Relaxed structures from a DFT study of an adlayer of EtCp on Ru(0001)

They can include metastable forms and reference structures, such as a clean host or a free molecule. Learned potentials proposed many of the starting structures, and made any amorphous part.

A slab (C21H27Ru64), relaxed in rev-vdW-DF2 with the first 32 atoms held:
112
Lattice="10.8425 0 0 -5.4212 9.3898 0 0 0 27.5" pbc="T T F"
Ru 0 1.565 6
Ru 2.711 1.565 6
Ru 5.421 1.565 6
Ru 8.132 1.565 6
Ru -1.355 3.912 6
Ru 1.355 3.912 6
Ru 4.066 3.912 6
Ru 6.777 3.912 6
Ru -2.711 6.26 6
Ru 0 6.26 6
Ru 2.711 6.26 6
Ru 5.421 6.26 6
Ru -4.066 8.607 6
Ru -1.355 8.607 6
Ru 1.355 8.607 6
Ru 4.066 8.607 6
Ru 1.355 0.783 8.138
Ru 4.066 0.783 8.138
Ru 6.777 0.783 8.138
Ru 9.487 0.783 8.138
Ru 0 3.13 8.138
Ru 2.711 3.13 8.138
Ru 5.421 3.13 8.138
Ru 8.132 3.13 8.138
Ru -1.355 5.477 8.138
Ru 1.355 5.477 8.138
Ru 4.066 5.477 8.138
Ru 6.777 5.477 8.138
Ru -2.711 7.825 8.138
Ru 0 7.825 8.138
Ru 2.711 7.825 8.138
Ru 5.421 7.825 8.138
Ru 5.427 6.265 10.247
Ru 0.004 1.551 10.255
Ru 2.732 1.561 10.276
Ru 5.424 1.56 10.268
Ru 8.13 1.556 10.274
Ru -1.359 3.902 10.265
Ru 1.371 3.897 10.276
Ru 4.081 3.912 10.27
Ru 6.782 3.909 10.274
Ru 0.002 6.239 10.258
Ru -2.702 6.257 10.266
Ru 2.714 6.259 10.273
Ru -4.056 8.605 10.273
Ru -1.349 8.602 10.258
Ru 1.366 8.609 10.262
Ru 4.069 8.608 10.268
Ru 4.083 0.742 12.313
Ru 0.005 3.146 12.313
Ru 2.739 3.116 12.316
Ru 8.122 3.128 12.31
Ru -1.378 5.464 12.295
Ru 1.35 5.455 12.304
Ru 4.069 5.472 12.334
Ru -2.704 7.821 12.3
Ru 5.429 7.82 12.307
Ru 6.77 0.747 12.411
Ru 1.395 0.769 12.395
Ru 9.538 0.784 12.415
Ru 5.434 3.114 12.426
Ru 6.805 5.486 12.403
Ru -0.013 7.76 12.386
Ru 2.705 7.836 12.353
C -1.028 1.908 14.442
C 1.303 2.039 14.416
C 0.089 2.847 14.418
C 4.338 5.085 14.435
C 5.587 5.851 14.408
C 2.133 8.13 14.443
C 5.708 0.243 14.476
C 7.148 0.169 14.491
C 0.97 0.637 14.54
C 10.33 0.559 14.507
C 6.172 3.584 14.491
C 4.735 3.662 14.483
C 6.733 4.957 14.51
H 1.445 5.266 14.534
C 0.878 7.364 14.494
C -0.233 8.267 14.51
H 8.85 2.227 14.833
H 2.257 2.43 14.781
H 5.622 6.886 14.762
H 5.151 1.089 14.882
H -1.209 8.007 14.915
H 7.743 0.898 15.032
H 6.706 2.757 14.963
H 4.107 2.904 14.954
H 0.035 3.772 14.983
H 3.489 5.45 15.015
H -0.238 5.637 14.972
H -3.572 8.103 14.992
H 4.377 9.138 15.003
H -2.1 4.569 15.125
C 0.796 5.993 15.088
H 2.972 7.784 15.061
H -2.553 6.27 15.191
H 2.852 0.113 15.361
C -2.923 5.254 15.398
C -3.604 9.126 15.406
C 1.192 5.96 16.573
H 2.231 6.284 16.729
C 7.595 5.105 16.891
C -4.072 9.089 16.868
H 1.088 4.943 16.982
H 5.764 8.653 16.958
H 7.26 4.083 17.126
H 6.792 5.797 17.189
H 0.539 6.634 17.151
H 1.312 0.714 17.293
H -2.363 5.322 17.51
H -3.387 8.484 17.483

A slab (C21H27Ru64), relaxed in rev-vdW-DF2 with the first 32 atoms held:
112
Lattice="10.8425 0 0 -5.4212 9.3898 0 0 0 27.5" pbc="T T F"
Ru 0 1.565 6
Ru 2.711 1.565 6
Ru 5.421 1.565 6
Ru 8.132 1.565 6
Ru -1.355 3.912 6
Ru 1.355 3.912 6
Ru 4.066 3.912 6
Ru 6.777 3.912 6
Ru -2.711 6.26 6
Ru 0 6.26 6
Ru 2.711 6.26 6
Ru 5.421 6.26 6
Ru -4.066 8.607 6
Ru -1.355 8.607 6
Ru 1.355 8.607 6
Ru 4.066 8.607 6
Ru 1.355 0.783 8.138
Ru 4.066 0.783 8.138
Ru 6.777 0.783 8.138
Ru 9.487 0.783 8.138
Ru 0 3.13 8.138
Ru 2.711 3.13 8.138
Ru 5.421 3.13 8.138
Ru 8.132 3.13 8.138
Ru -1.355 5.477 8.138
Ru 1.355 5.477 8.138
Ru 4.066 5.477 8.138
Ru 6.777 5.477 8.138
Ru -2.711 7.825 8.138
Ru 0 7.825 8.138
Ru 2.711 7.825 8.138
Ru 5.421 7.825 8.138
Ru -4.058 8.594 10.244
Ru -0.006 1.562 10.262
Ru 2.719 1.565 10.252
Ru 5.427 1.568 10.276
Ru 8.14 1.569 10.267
Ru -1.339 3.909 10.264
Ru 1.363 3.897 10.273
Ru 4.066 3.908 10.262
Ru 6.782 3.901 10.257
Ru -2.698 6.257 10.268
Ru 0.017 6.266 10.28
Ru 2.717 6.268 10.265
Ru 5.425 6.259 10.274
Ru -1.35 8.608 10.281
Ru 1.362 8.614 10.251
Ru 4.073 8.608 10.274
Ru 6.8 0.783 12.3
Ru 9.47 0.784 12.306
Ru -0.012 3.097 12.297
Ru 2.728 3.103 12.304
Ru -1.333 5.469 12.31
Ru 4.057 5.472 12.303
Ru 6.781 5.497 12.318
Ru 5.417 7.833 12.31
Ru -2.709 7.856 12.35
Ru 1.311 0.802 12.397
Ru 4.064 0.812 12.407
Ru 5.454 3.142 12.411
Ru 8.157 3.123 12.442
Ru 1.372 5.401 12.403
Ru 0.017 7.788 12.38
Ru 2.729 7.82 12.396
C 3.203 1.44 14.443
C 7.973 4.34 14.446
C 6.771 5.189 14.428
C 0.197 7.075 14.437
C 1.344 7.979 14.39
C -2.712 8.513 14.436
C 3.796 0.134 14.481
C 1.736 1.311 14.488
C 6.107 2.92 14.509
C 5.623 4.274 14.458
C 0.738 5.709 14.475
C 2.175 5.787 14.455
C 2.595 7.214 14.474
C -3.969 9.281 14.451
C 7.587 2.945 14.563
H 0.016 2.595 14.832
H -1.917 4.714 14.835
H -4.895 8.855 14.839
H 1.287 8.995 14.784
H 3.675 2.324 14.874
H 4.655 4.581 14.853
H 0.193 4.883 14.932
H 2.796 5.008 14.903
H 5.574 2.112 15.009
H 6.743 6.137 14.973
H -0.697 7.315 15.008
H -0.674 9.345 14.977
H -2.642 7.607 15.05
H 4.61 7.085 15.201
H 3.919 8.712 15.237
H 9.312 1.861 15.29
C 0.985 2.342 15.299
H 1.575 3.271 15.281
H 7.805 0.979 15.356
C 3.688 7.652 15.427
C 8.246 1.975 15.514
H 0.145 1.007 16.818
C 0.786 1.9 16.754
C 3.305 7.457 16.901
C 8.047 2.39 16.98
H 3.085 6.401 17.121
H 1.755 1.648 17.214
H 6.977 2.502 17.215
H 8.536 3.354 17.186
H 2.409 8.045 17.155
H 0.319 2.697 17.352
H 4.122 7.778 17.565
H 8.47 1.64 17.665

A slab (C21H27Ru64), relaxed in rev-vdW-DF2 with the first 32 atoms held:
112
Lattice="10.8425 0 0 -5.4212 9.3898 0 0 0 27.5" pbc="T T F"
Ru 0 1.565 6
Ru 2.711 1.565 6
Ru 5.421 1.565 6
Ru 8.132 1.565 6
Ru -1.355 3.912 6
Ru 1.355 3.912 6
Ru 4.066 3.912 6
Ru 6.777 3.912 6
Ru -2.711 6.26 6
Ru 0 6.26 6
Ru 2.711 6.26 6
Ru 5.421 6.26 6
Ru -4.066 8.607 6
Ru -1.355 8.607 6
Ru 1.355 8.607 6
Ru 4.066 8.607 6
Ru 1.355 0.783 8.138
Ru 4.066 0.783 8.138
Ru 6.777 0.783 8.138
Ru 9.487 0.783 8.138
Ru 0 3.13 8.138
Ru 2.711 3.13 8.138
Ru 5.421 3.13 8.138
Ru 8.132 3.13 8.138
Ru -1.355 5.477 8.138
Ru 1.355 5.477 8.138
Ru 4.066 5.477 8.138
Ru 6.777 5.477 8.138
Ru -2.711 7.825 8.138
Ru 0 7.825 8.138
Ru 2.711 7.825 8.138
Ru 5.421 7.825 8.138
Ru 4.071 8.597 10.247
Ru 2.712 1.545 10.263
Ru 0.011 1.563 10.258
Ru 5.418 1.567 10.29
Ru 8.127 1.573 10.262
Ru -1.35 3.912 10.271
Ru 1.358 3.904 10.272
Ru 4.067 3.909 10.256
Ru 6.782 3.922 10.275
Ru -2.702 6.258 10.274
Ru 0.001 6.258 10.26
Ru 2.723 6.251 10.277
Ru 5.428 6.266 10.272
Ru -4.069 8.61 10.268
Ru -1.35 8.599 10.267
Ru 1.356 8.609 10.265
Ru 1.334 0.797 12.306
Ru 4.061 0.772 12.318
Ru 6.781 0.799 12.317
Ru 0.003 3.127 12.298
Ru 8.142 3.146 12.303
Ru 1.348 5.467 12.303
Ru 6.795 5.487 12.315
Ru -0.026 7.835 12.347
Ru 2.717 7.805 12.33
Ru 9.473 0.83 12.359
Ru 2.682 3.101 12.393
Ru 5.467 3.107 12.364
Ru 4.035 5.435 12.387
Ru -1.363 5.461 12.434
Ru -2.754 7.83 12.403
Ru 5.378 7.85 12.406
C 8.436 0.092 14.363
C 3.822 2.495 14.424
C 5.086 4.459 14.373
C -0.6 7.732 14.445
C 3.17 8.033 14.422
C 9.723 0.747 14.491
C 5.202 3.001 14.478
C 2.898 3.594 14.499
C 3.685 4.845 14.465
C -2.029 5.834 14.521
C -0.658 6.262 14.53
C -2.876 7.041 14.479
C 4.632 7.787 14.496
C -2.006 8.19 14.459
C 5.298 9.06 14.483
H 7.503 0.578 14.656
H 5.895 5.094 14.746
H 1.386 5.651 14.673
H 3.579 1.512 14.832
H -3.861 7.066 14.938
H -2.305 9.14 14.902
H -4.536 9.22 14.875
H 0.125 2.386 15
H -1.593 2.781 14.982
H 1.954 3.505 15.03
H -2.352 4.915 15.015
H 5.043 6.923 15.015
H 2.463 7.447 15.015
H 0.153 8.273 15.03
H 0.196 4.414 15.102
H 3.378 5.706 15.056
C 0.427 5.481 15.2
C -0.874 2.001 15.284
H 7.18 2.661 15.262
H 6.042 1.311 15.467
C 6.135 2.41 15.506
C 0.596 5.843 16.683
C -0.939 1.772 16.8
H 0.878 6.898 16.816
C 5.799 2.88 16.93
H 5.931 3.968 17.03
H -0.199 1.021 17.119
H 8.908 1.408 17.098
H 1.376 5.22 17.146
H 4.753 2.646 17.185
H -0.348 5.676 17.227
H -0.737 2.704 17.35
H 6.448 2.389 17.67

A slab (C28H36Ru64), relaxed in rev-vdW-DF2 with the first 32 atoms held:
128
Lattice="10.8425 0 0 -5.4212 9.3898 0 0 0 27.5" pbc="T T F"
Ru 0 1.565 6
Ru 2.711 1.565 6
Ru 5.421 1.565 6
Ru 8.132 1.565 6
Ru -1.355 3.912 6
Ru 1.355 3.912 6
Ru 4.066 3.912 6
Ru 6.777 3.912 6
Ru -2.711 6.26 6
Ru 0 6.26 6
Ru 2.711 6.26 6
Ru 5.421 6.26 6
Ru -4.066 8.607 6
Ru -1.355 8.607 6
Ru 1.355 8.607 6
Ru 4.066 8.607 6
Ru 1.355 0.783 8.138
Ru 4.066 0.783 8.138
Ru 6.777 0.783 8.138
Ru 9.487 0.783 8.138
Ru 0 3.13 8.138
Ru 2.711 3.13 8.138
Ru 5.421 3.13 8.138
Ru 8.132 3.13 8.138
Ru -1.355 5.477 8.138
Ru 1.355 5.477 8.138
Ru 4.066 5.477 8.138
Ru 6.777 5.477 8.138
Ru -2.711 7.825 8.138
Ru 0 7.825 8.138
Ru 2.711 7.825 8.138
Ru 5.421 7.825 8.138
Ru 1.367 3.914 10.244
Ru 6.789 3.918 10.231
Ru -0.001 1.554 10.302
Ru 2.709 1.565 10.272
Ru 5.425 1.552 10.269
Ru 8.126 1.554 10.282
Ru -1.356 3.901 10.259
Ru 4.058 3.925 10.257
Ru 0.01 6.244 10.264
Ru 2.716 6.233 10.293
Ru -2.706 6.265 10.272
Ru 5.408 6.251 10.278
Ru -4.061 8.616 10.264
Ru -1.355 8.613 10.253
Ru 1.359 8.602 10.259
Ru 4.065 8.607 10.273
Ru 6.752 0.739 12.346
Ru 4.059 0.778 12.304
Ru 2.719 3.143 12.302
Ru 5.403 3.102 12.309
Ru 8.12 3.136 12.302
Ru 6.748 5.458 12.318
Ru -0.029 7.807 12.278
Ru 2.715 7.827 12.308
Ru 5.431 7.842 12.318
Ru -2.697 7.854 12.328
Ru 1.38 0.804 12.395
Ru 9.437 0.783 12.368
Ru -0.029 3.131 12.35
Ru -1.397 5.465 12.395
Ru 1.334 5.483 12.396
Ru 4.061 5.493 12.514
H 2.663 7.863 14.163
H 5.722 8.196 14.234
C -4.132 8.74 14.156
C 2.519 9.02 14.169
C 6.28 3.651 14.307
C 4.91 3.214 14.385
C -0.54 3.451 14.417
C 0.806 3.961 14.391
C -1.444 4.604 14.442
C 6.316 5.119 14.404
C -0.643 5.796 14.433
C 4.074 4.424 14.478
C 0.788 5.436 14.514
C -2.902 8.037 14.521
H 0.289 8.901 14.483
C 6.623 0.105 14.592
H 7.11 3.007 14.619
C 4.932 5.579 14.632
C 1.4 0.701 14.694
H 1.635 3.345 14.732
H -2.907 6.978 14.749
H 4.603 2.249 14.781
H 0.547 1.326 14.93
H -0.832 2.501 14.853
H -2.403 4.537 14.938
H -0.966 6.728 14.888
C 8.905 0.335 14.988
H 3.109 4.389 14.966
H 9.941 0.04 15.104
H 7.065 5.578 15.053
C -2.141 8.942 15.351
C 2.609 0.749 15.497
C 6.829 0.975 15.7
H 2.538 5.978 15.682
C 1.458 6.101 15.704
H 1.268 7.185 15.662
H 3.91 7.224 15.708
C 4.781 6.563 15.786
H 5.661 7.223 15.807
C 8.197 1.122 15.939
H -1.237 8.674 15.9
H 2.89 2.791 16.196
H 6.046 1.434 16.302
C 2.906 1.757 16.571
H -1.188 2.428 16.867
H 3.926 1.585 16.952
C 0.92 5.559 17.039
C 8.772 1.823 17.137
H -0.171 5.689 17.116
C 4.758 5.813 17.129
H 1.134 4.484 17.152
H 3.88 5.155 17.219
H 5.657 5.184 17.238
H 0.886 1.859 17.396
H 8.026 2.533 17.534
C 1.91 1.648 17.736
H 9.91 0.105 17.864
H 1.385 6.088 17.886
H 4.737 6.526 17.968
H 1.92 0.636 18.166
C 9.162 0.822 18.237
H 2.156 2.367 18.532
H 8.283 0.247 18.564
H 9.588 1.334 19.113

A slab (C28H36Ru64), relaxed in rev-vdW-DF2 with the first 32 atoms held:
128
Lattice="10.8425 0 0 -5.4212 9.3898 0 0 0 27.5" pbc="T T F"
Ru 0 1.565 6
Ru 2.711 1.565 6
Ru 5.421 1.565 6
Ru 8.132 1.565 6
Ru -1.355 3.912 6
Ru 1.355 3.912 6
Ru 4.066 3.912 6
Ru 6.777 3.912 6
Ru -2.711 6.26 6
Ru 0 6.26 6
Ru 2.711 6.26 6
Ru 5.421 6.26 6
Ru -4.066 8.607 6
Ru -1.355 8.607 6
Ru 1.355 8.607 6
Ru 4.066 8.607 6
Ru 1.355 0.783 8.138
Ru 4.066 0.783 8.138
Ru 6.777 0.783 8.138
Ru 9.487 0.783 8.138
Ru 0 3.13 8.138
Ru 2.711 3.13 8.138
Ru 5.421 3.13 8.138
Ru 8.132 3.13 8.138
Ru -1.355 5.477 8.138
Ru 1.355 5.477 8.138
Ru 4.066 5.477 8.138
Ru 6.777 5.477 8.138
Ru -2.711 7.825 8.138
Ru 0 7.825 8.138
Ru 2.711 7.825 8.138
Ru 5.421 7.825 8.138
Ru 1.367 3.914 10.244
Ru 6.788 3.918 10.231
Ru -0.001 1.554 10.302
Ru 2.709 1.565 10.272
Ru 5.425 1.552 10.27
Ru 8.126 1.554 10.282
Ru -1.356 3.901 10.258
Ru 4.058 3.925 10.257
Ru 0.01 6.244 10.263
Ru 2.716 6.233 10.293
Ru -2.706 6.265 10.271
Ru 5.408 6.251 10.278
Ru -4.061 8.616 10.264
Ru -1.355 8.613 10.253
Ru 1.358 8.602 10.259
Ru 4.065 8.607 10.273
Ru 6.751 0.739 12.346
Ru 4.059 0.778 12.305
Ru -0.03 3.131 12.349
Ru 2.719 3.144 12.302
Ru 5.402 3.103 12.309
Ru 8.12 3.136 12.302
Ru 6.747 5.458 12.318
Ru -0.029 7.807 12.278
Ru 2.714 7.827 12.308
Ru 5.431 7.842 12.318
Ru -2.697 7.854 12.327
Ru 1.379 0.804 12.395
Ru 9.437 0.784 12.368
Ru -1.397 5.465 12.394
Ru 1.334 5.483 12.396
Ru 4.061 5.494 12.514
H 2.661 7.866 14.163
H 5.724 8.197 14.236
C -4.131 8.742 14.156
C 2.518 9.024 14.167
C 6.282 3.655 14.306
C 4.912 3.216 14.386
C -0.539 3.454 14.415
C 0.808 3.964 14.388
C -1.443 4.607 14.442
C 6.316 5.122 14.404
C -0.641 5.798 14.433
C 4.075 4.426 14.479
C 0.789 5.439 14.513
C -2.901 8.039 14.52
H 0.289 8.911 14.486
C 6.625 0.112 14.595
H 7.112 3.012 14.619
C 4.932 5.581 14.633
C 1.401 0.704 14.692
H 1.636 3.347 14.729
H 4.607 2.251 14.782
H -2.906 6.98 14.751
H 0.548 1.328 14.93
H -0.831 2.504 14.85
H -2.402 4.54 14.938
H -0.964 6.732 14.887
C 8.909 0.339 14.981
H 3.111 4.389 14.968
H 9.944 0.04 15.098
H 7.065 5.582 15.052
C -2.14 8.945 15.349
C 2.611 0.752 15.495
C 6.836 0.982 15.7
H 2.54 5.984 15.68
C 1.459 6.103 15.705
H 1.265 7.186 15.665
H 3.91 7.227 15.708
C 4.781 6.566 15.786
H 5.661 7.225 15.808
C 8.205 1.128 15.936
H -1.236 8.677 15.899
H 2.883 2.795 16.195
H 6.055 1.442 16.305
C 2.907 1.76 16.569
H 3.929 1.594 16.945
H -1.17 2.421 16.863
C 0.925 5.556 17.039
C 8.784 1.826 17.133
H -0.167 5.678 17.115
C 4.757 5.816 17.13
H 1.147 4.483 17.152
H 3.878 5.159 17.219
H 5.655 5.186 17.239
H 0.89 1.852 17.404
H 8.045 2.544 17.527
C 1.916 1.644 17.737
H 9.904 0.099 17.865
H 1.385 6.088 17.886
H 4.736 6.528 17.969
H 1.932 0.629 18.162
C 9.163 0.824 18.235
H 2.164 2.36 18.535
H 8.277 0.259 18.562
H 9.593 1.334 19.11

A slab (C28H36Ru64), relaxed in rev-vdW-DF2 with the first 32 atoms held:
128
Lattice="10.8425 0 0 -5.4212 9.3898 0 0 0 27.5" pbc="T T F"
Ru 0 1.565 6
Ru 2.711 1.565 6
Ru 5.421 1.565 6
Ru 8.132 1.565 6
Ru -1.355 3.912 6
Ru 1.355 3.912 6
Ru 4.066 3.912 6
Ru 6.777 3.912 6
Ru -2.711 6.26 6
Ru 0 6.26 6
Ru 2.711 6.26 6
Ru 5.421 6.26 6
Ru -4.066 8.607 6
Ru -1.355 8.607 6
Ru 1.355 8.607 6
Ru 4.066 8.607 6
Ru 1.355 0.783 8.138
Ru 4.066 0.783 8.138
Ru 6.777 0.783 8.138
Ru 9.487 0.783 8.138
Ru 0 3.13 8.138
Ru 2.711 3.13 8.138
Ru 5.421 3.13 8.138
Ru 8.132 3.13 8.138
Ru -1.355 5.477 8.138
Ru 1.355 5.477 8.138
Ru 4.066 5.477 8.138
Ru 6.777 5.477 8.138
Ru -2.711 7.825 8.138
Ru 0 7.825 8.138
Ru 2.711 7.825 8.138
Ru 5.421 7.825 8.138
Ru 4.055 3.92 10.24
Ru 6.794 3.904 10.233
Ru -4.07 8.608 10.227
Ru 5.413 1.54 10.283
Ru -0.006 1.564 10.28
Ru 2.721 1.568 10.268
Ru 8.148 1.55 10.286
Ru -1.35 3.917 10.264
Ru 1.368 3.924 10.264
Ru -2.7 6.245 10.276
Ru 2.727 6.246 10.289
Ru 5.424 6.246 10.282
Ru 0.009 6.273 10.261
Ru -1.336 8.617 10.259
Ru 1.354 8.606 10.27
Ru 4.076 8.605 10.271
Ru 1.356 0.786 12.315
Ru 0 3.139 12.344
Ru 2.72 3.136 12.306
Ru 5.419 3.124 12.253
Ru 8.147 3.141 12.302
Ru -2.696 7.82 12.278
Ru -0.006 7.846 12.319
Ru 2.724 7.841 12.32
Ru 5.435 7.813 12.299
Ru 6.792 0.794 12.353
Ru 9.482 0.772 12.394
Ru -1.328 5.489 12.37
Ru 1.366 5.498 12.355
Ru 6.79 5.46 12.375
Ru 4.042 0.8 12.515
Ru 4.1 5.51 12.466
H 2.653 8.02 14.191
C -3.855 8.617 14.205
C 2.772 9.174 14.154
C 5.462 3.349 14.326
C 0.815 3.716 14.345
C 6.673 4.146 14.332
C -2.522 8.061 14.346
C 1.619 0.665 14.433
C -0.625 3.697 14.38
C 4.339 4.276 14.382
H 6.098 8.013 14.435
C 1.25 5.108 14.502
C 6.312 5.535 14.488
C -1.624 9.209 14.518
H 6.047 0.219 14.587
C -1.081 5.086 14.566
C 4.83 5.627 14.6
C 7.068 0.561 14.657
C 3.017 1.005 14.742
H -1.218 2.853 14.728
H 1.44 2.898 14.673
H 7.625 3.718 14.657
C 9.358 0.311 14.834
H 5.43 2.357 14.753
H 3.386 3.943 14.78
C 0.088 5.887 14.805
H -2.332 7.119 14.845
H 0.801 1.172 14.938
H 4.864 9.161 14.911
H 2.191 5.361 14.975
H -2.01 5.293 15.1
H 6.936 6.225 15.056
H -0.724 9.08 15.108
H 3.235 6.731 15.623
C 7.551 1.399 15.702
H 0.97 7.673 15.673
C 8.925 1.228 15.842
C 4.293 6.46 15.751
H 4.832 7.416 15.806
C 0.184 6.931 15.884
C 3.274 1.774 16.032
H -0.762 7.465 16.013
H 4.324 2.075 16.14
H 2.674 2.696 16.097
H 6.937 2.033 16.344
H -0.101 2.082 16.645
C 9.751 1.738 16.988
H 3.886 4.804 17.129
C 4.478 5.732 17.092
H 1.87 0.525 17.168
C 2.905 0.887 17.237
H 5.534 5.458 17.247
H 1.466 5.718 17.201
C 0.495 6.232 17.225
H 3.566 0.009 17.297
H 9.258 2.623 17.428
H -0.278 5.486 17.465
H 5.021 9.166 17.662
H 4.164 6.372 17.931
H 0.521 6.975 18.037
C 9.937 0.665 18.072
H 3.007 1.455 18.175
H 8.962 0.339 18.466
H -0.3 1.043 18.91
